Relaxed structures: AlAs0.875P0.125/GaAs0.6875P0.3125 on GaAs(110)

Each layer is strained to the substrate's lattice, and an alloy is one quasirandom cell.

A superlattice of the two layers (Al32As50Ga32P14), relaxed in r2SCAN:
128
Lattice="7.9917 0 0 0 11.302 0 0 0 31.6217" pbc="T T T"
Al 0 0.017 0.95
Al 3.999 5.688 0.937
As 1.999 4.247 1.001
As 5.993 4.247 0.988
Al 7.989 5.665 1.016
As 1.995 9.892 0.986
As 5.996 9.891 0.997
Al 3.996 11.294 1.032
As 4.004 1.406 3.029
As 7.984 1.405 2.972
Al 2.001 2.818 2.997
Al 5.991 2.832 2.985
As 4.005 7.077 2.968
As 7.982 7.08 3.021
Al 1.999 8.483 2.989
Al 5.992 8.522 3.039
Al 4.038 0.003 5.04
As 2.005 4.229 4.992
As 5.987 4.23 4.989
Al 0 5.639 4.999
Al 3.996 5.653 4.963
As 2.007 9.911 4.98
P 5.985 9.908 4.99
Al 7.949 11.27 4.967
Al 5.994 8.517 6.931
P 4.003 1.405 6.973
As 7.986 1.406 6.952
Al 2.042 2.779 6.965
Al 5.951 2.788 6.969
As 4.005 7.081 6.952
As 7.983 7.082 6.968
Al 1.998 8.481 6.963
Al 3.999 0.035 8.922
As 5.988 4.232 8.947
Al 7.989 0.001 8.952
As 2.005 4.232 8.95
Al 4.003 5.663 8.953
Al 7.986 5.653 8.954
As 2.007 9.906 8.951
As 5.985 9.901 8.961
Al 5.991 2.825 10.944
As 4.002 1.404 10.954
As 7.986 1.406 10.954
Al 2.001 2.819 10.955
As 4.004 7.08 10.955
As 7.984 7.081 10.955
Al 2.004 8.489 10.95
Al 5.988 8.522 11.001
As 5.988 4.231 12.941
Al 7.989 5.645 12.943
Al 3.999 5.653 12.943
As 2.006 9.908 12.944
Al 7.948 11.264 12.938
As 2.004 4.229 12.953
P 5.985 9.904 12.958
Al 4.04 11.301 12.97
P 4.013 1.39 14.903
As 7.977 1.399 14.919
Al 2.047 2.756 14.916
Al 5.947 2.783 14.916
As 4.014 7.094 14.924
As 7.973 7.094 14.909
Al 1.996 8.473 14.925
Al 5.994 8.549 14.929
Ga 4.043 11.294 16.842
As 2.007 4.227 16.88
As 5.985 4.228 16.893
Ga 7.989 5.65 16.886
Ga 3.999 5.668 16.919
As 2.004 9.907 16.9
P 5.987 9.906 16.891
Ga 7.944 11.269 16.905
As 4.002 1.38 18.853
As 7.985 1.38 18.904
Ga 2.001 2.802 18.866
Ga 5.99 2.808 18.881
As 4.002 7.106 18.904
As 7.985 7.106 18.855
Ga 1.999 8.52 18.918
Ga 5.992 8.554 18.868
As 1.997 4.241 20.845
As 5.994 4.243 20.848
Ga 7.985 5.659 20.824
P 5.993 9.89 20.845
Ga 3.997 11.216 20.82
Ga 4.002 5.681 20.899
P 1.998 9.888 20.855
Ga 7.989 11.242 20.896
As 4.003 1.383 22.776
P 7.983 1.374 22.797
Ga 1.949 2.755 22.794
Ga 6.042 2.766 22.788
P 4.003 7.101 22.8
As 7.985 7.104 22.786
Ga 2.044 8.468 22.76
Ga 5.949 8.504 22.791
As 1.998 4.239 24.744
As 5.994 4.239 24.747
Ga 3.996 5.689 24.714
As 1.999 9.895 24.749
P 5.992 9.892 24.738
Ga 7.945 11.278 24.715
Ga 0 5.664 24.757
Ga 4.042 11.258 24.752
As 4.004 1.377 26.734
As 7.983 1.378 26.732
Ga 2.002 2.799 26.721
Ga 5.989 2.813 26.736
As 4.005 7.103 26.731
As 7.982 7.106 26.731
Ga 5.997 8.556 26.717
Ga 1.995 8.515 26.769
As 1.998 4.243 28.694
As 5.993 4.243 28.708
Ga 3.999 5.68 28.733
Ga 7.988 5.655 28.691
P 1.999 9.894 28.702
P 5.993 9.895 28.69
Ga 3.996 11.223 28.702
Ga 7.991 11.249 28.738
P 0.002 1.39 30.64
Ga 1.95 2.778 30.649
Ga 6.042 2.768 30.65
P 3.995 7.094 30.636
Ga 2.044 8.475 30.602
Ga 5.95 8.474 30.602
As 3.994 1.394 30.661
As 0.002 7.095 30.655
